Relaxed surfaces of Pb5Ir3O14 (R-3m)

Miller indices refer to the conventional cell with roughly a = 7.3 Å, c = 18.3 Å. A slab's termination, or an adsorbate's site, needn't be the most stable one. Unless it was free, the lattice is the bulk crystal's, which may come from another functional.

A (0001) slab (6 Ir, 28 O and 10 Pb atoms), relaxed in r2SCAN with the first 12 atoms held:
44
Lattice="7.3542 0 0 -3.6771 6.3689 0 0 0 26.6813" pbc="T T F"
O 0 2.335 12.23
O -1.655 5.201 12.23
O 1.655 5.201 12.23
O 3.677 2.123 12.47
Pb 1.839 1.061 13.341
Pb 5.516 1.061 13.341
Pb 0 4.246 13.341
Pb 3.677 4.246 13.341
O 0 0 14.211
O -1.655 3.291 14.452
O 1.655 3.291 14.452
O 0 6.157 14.452
Pb 7.334 0.012 7.211
Pb 1.677 3.278 7.444
O 3.445 2.257 8.068
O 0.08 1.867 8.378
O 2.1 5.366 8.378
O -2.117 5.468 8.433
O 1.49 3.386 9.998
Pb 3.699 2.111 10.127
O -1.483 3.39 10.143
O 0 5.958 10.143
Ir -1.83 5.303 10.248
Ir -0.021 2.126 10.294
Ir 1.825 5.324 10.294
O 5.839 0.875 10.543
O 1.497 0.868 10.589
O 3.674 4.639 10.589
O 5.181 1.255 15.987
O 2.175 1.26 16.134
O 3.674 3.855 16.134
Ir 3.681 0.019 16.408
Ir 1.844 3.181 16.417
Ir 5.501 3.172 16.408
Pb -3.589 6.318 16.45
O -1.466 5.092 16.542
O 0.002 2.469 16.7
O 1.54 5.133 16.7
O 3.803 0.357 18.211
O 5.269 2.897 18.211
O 1.896 3.151 18.339
O 7.136 0.126 18.603
Pb -0.101 2.262 19.186
Pb 1.668 5.325 19.186

A (0001) slab (6 Ir, 28 O and 10 Pb atoms), relaxed in r2SCAN with the first 19 atoms held:
44
Lattice="7.3542 0 0 -3.6771 6.3689 0 0 0 26.4411" pbc="T T F"
Ir 1.839 1.061 11.146
Ir 5.516 1.061 11.146
Pb 0 4.246 11.146
Ir 3.677 4.246 11.146
O 3.677 0.382 11.464
O 2.169 2.993 11.464
O 5.185 2.993 11.464
O 1.655 0.955 13.1
O 5.699 0.955 13.1
O 3.677 4.458 13.1
O 0 4.246 13.341
Pb 0 0 14.211
Pb 3.677 0 14.211
Pb -1.839 3.184 14.211
Pb 1.839 3.184 14.211
O 3.677 2.123 15.082
O 0 1.911 15.322
O -2.022 5.413 15.322
O 2.022 5.413 15.322
O 0 0 7.258
Pb 3.677 2.123 7.988
Pb 0 2.029 8.185
Pb -1.92 5.354 8.185
Pb 1.92 5.354 8.185
O 2.051 1.184 9.141
O 5.304 1.184 9.141
O 3.677 4.001 9.141
O 0 4.246 9.095
O 0 1.743 10.747
O -2.168 5.497 10.747
O 2.168 5.497 10.747
O -1.497 3.382 16.826
O 1.497 3.382 16.826
O 0 5.974 16.826
Ir 0 2.14 17.3
Ir -1.824 5.299 17.3
Ir 1.824 5.299 17.3
O 1.461 0.844 17.388
O 5.893 0.844 17.388
Pb 3.677 2.123 17.441
O 3.677 4.682 17.388
O 0 2.703 18.95
O -1.336 5.017 18.95
O 1.336 5.017 18.95

A (10-11) slab (6 Ir, 28 O and 10 Pb atoms), relaxed in r2SCAN with the first 18 atoms held:
44
Lattice="7.3542 0 0 -3.6771 6.4878 0 0 0 25.0662" pbc="T T F"
O 0 0.637 10.761
O -1.655 3.041 10.759
O 1.655 3.041 10.759
Ir 1.839 1.16 11.299
Ir 5.516 1.16 11.299
Pb 0 4.404 11.299
Pb 3.677 4.404 11.299
O 3.677 1.683 11.836
O -1.655 5.766 11.838
O 1.655 5.766 11.838
O 1.508 1.491 13.228
O 5.847 1.491 13.228
O 0 3.979 13.468
O 3.677 4.276 13.59
Ir 0 2.202 14.308
Pb 3.677 2.202 14.308
Pb -1.839 5.446 14.308
Pb 1.839 5.446 14.308
O -1.458 5.837 7.326
O 1.458 5.837 7.326
O 3.677 1.743 7.369
O 0 2.155 7.606
Pb -1.792 3.466 8.138
Pb 1.792 3.466 8.138
Ir 3.677 0.148 8.247
Pb 0 0.203 8.414
O 3.677 4.608 9.063
O 0 4.811 9.194
O 2.191 0.775 9.415
O 5.163 0.775 9.415
O 3.677 0.192 15.261
O 0 0.485 15.273
O -1.531 2.983 15.257
O 1.531 2.983 15.257
O 3.677 2.82 16.55
O -1.955 5.025 16.756
O 1.955 5.025 16.756
Ir 1.792 3.119 17.132
Ir 5.562 3.119 17.132
Pb 0 0.009 17.538
Pb 0 6.356 17.5
O 0 3.453 17.745
O 1.884 1.505 18.02
O 5.47 1.505 18.02

A (10-14) slab (9 Ir, 42 O and 15 Pb atoms), relaxed in r2SCAN with the first 25 atoms held:
66
Lattice="7.3542 0 0 0 10.4737 0 0 0 27.2111" pbc="T T F"
O 0 6.521 11.107
O 0 3.392 11.162
O 3.677 6.209 11.178
O 2.169 4.035 12.412
O 5.185 4.035 12.412
O 1.655 1.425 12.545
O 5.699 1.425 12.545
Pb 0 0 12.887
Pb 3.677 0 12.887
Pb 0 5.237 12.887
Ir 3.677 5.237 12.887
O 1.655 9.049 13.228
O 5.699 9.049 13.228
O 2.169 6.439 13.362
O 5.185 6.439 13.362
O 3.677 4.265 14.595
O 0 7.082 14.611
O 0 3.952 14.666
O 3.677 1.212 14.835
Pb 1.839 2.582 14.751
Pb 5.516 2.582 14.751
Ir 1.839 7.819 14.751
Ir 5.516 7.819 14.751
O 0 0.899 14.906
O 3.677 8.556 14.89
O 0 3.613 7.24
O 3.677 3.598 7.151
O 0 0.545 7.498
Pb 1.767 2.351 7.466
Pb 5.588 2.351 7.466
Pb 3.677 5.156 8.731
Pb 0 5.064 9.014
O 1.43 9.151 8.95
O 5.924 9.151 8.95
Pb 3.677 0.059 9.171
Ir 0 10.325 9.215
O 1.968 3.847 9.43
O 5.386 3.847 9.43
O 1.425 1.221 9.681
O 5.929 1.221 9.681
O 3.677 1.945 10.839
O 3.677 9.298 10.919
Ir 1.833 2.656 11.035
Ir 5.521 2.656 11.035
O 0 9.513 11.021
Pb 1.85 7.865 11.113
Pb 5.505 7.865 11.113
O 1.435 9.248 15.987
O 5.919 9.248 15.987
O 2.002 6.531 16.162
O 5.353 6.531 16.162
Pb 0 5.359 16.594
Ir 0 10.302 16.683
Pb 3.677 10.323 16.7
O 1.846 3.542 16.836
O 5.508 3.542 16.836
Pb 3.677 5.237 16.928
O 1.482 1.078 16.994
O 5.872 1.078 16.994
O 3.677 1.884 17.924
Ir 1.795 2.407 18.4
Ir 5.559 2.407 18.4
O 0 9.798 18.362
O 0 3.034 18.567
O 2.245 2.381 20.04
O 5.109 2.381 20.04

A (11-20) slab (9 Ir, 42 O and 15 Pb atoms), relaxed in r2SCAN with the first 22 atoms held:
66
Lattice="7.4574 0 0 0.205 10.4716 0 0 0 23.9437" pbc="T T F"
Pb 0 0 10.887
Ir 3.729 0 10.887
O 5.456 0.938 10.887
O 1.791 3.358 10.887
O 5.756 3.986 10.887
Pb 0.103 5.236 10.887
Pb 3.831 5.236 10.887
O 1.907 6.485 10.887
O 5.872 7.114 10.887
O 2.206 9.533 10.887
O 3.277 1.211 12.395
O 4.385 9.261 12.395
O 0.369 1.418 12.542
O 7.293 9.054 12.542
Ir 1.916 2.618 12.726
Pb 5.644 2.618 12.726
Pb 2.018 7.854 12.726
Ir 5.747 7.854 12.726
O 3.462 3.818 12.909
O 4.2 6.654 12.909
O 0.554 4.025 13.057
O 7.109 6.447 13.057
O 6.209 4.456 6.496
O 1.454 6.016 6.496
Pb 3.831 5.236 6.955
O 5.396 1.198 7.075
O 2.267 9.274 7.075
Pb 0 0 7.196
O 2.019 1.815 7.256
Ir 0.103 5.236 7.341
O 5.644 8.657 7.256
Pb 3.729 0 7.402
O 3.385 3.87 8.716
O 4.277 6.602 8.716
O 0.552 4.058 8.755
O 7.11 6.414 8.755
Pb 5.534 2.508 8.987
Ir 1.927 2.597 8.993
Ir 5.736 7.875 8.993
Pb 2.128 7.963 8.987
O 0.352 1.396 9.225
O 7.311 9.076 9.225
O 3.313 1.237 9.377
O 4.35 9.235 9.377
O 1.963 1.72 14.48
Ir 0.103 5.236 14.547
O 5.699 8.752 14.48
O 5.827 4.237 14.578
Pb 3.831 5.236 14.582
O 1.836 6.234 14.578
Pb 3.729 0 14.746
O 5.553 1.337 14.735
O 2.109 9.134 14.735
Pb 0 0 14.792
O 0.756 4.051 15.959
O 6.906 6.421 15.959
O 3.398 3.847 16.143
O 4.265 6.625 16.143
Ir 1.876 2.568 16.166
Ir 5.786 7.904 16.166
O 0.495 1.393 16.54
Pb 5.439 2.731 16.523
Pb 2.224 7.74 16.523
O 7.168 9.079 16.54
O 3.305 1.378 16.563
O 4.357 9.094 16.563
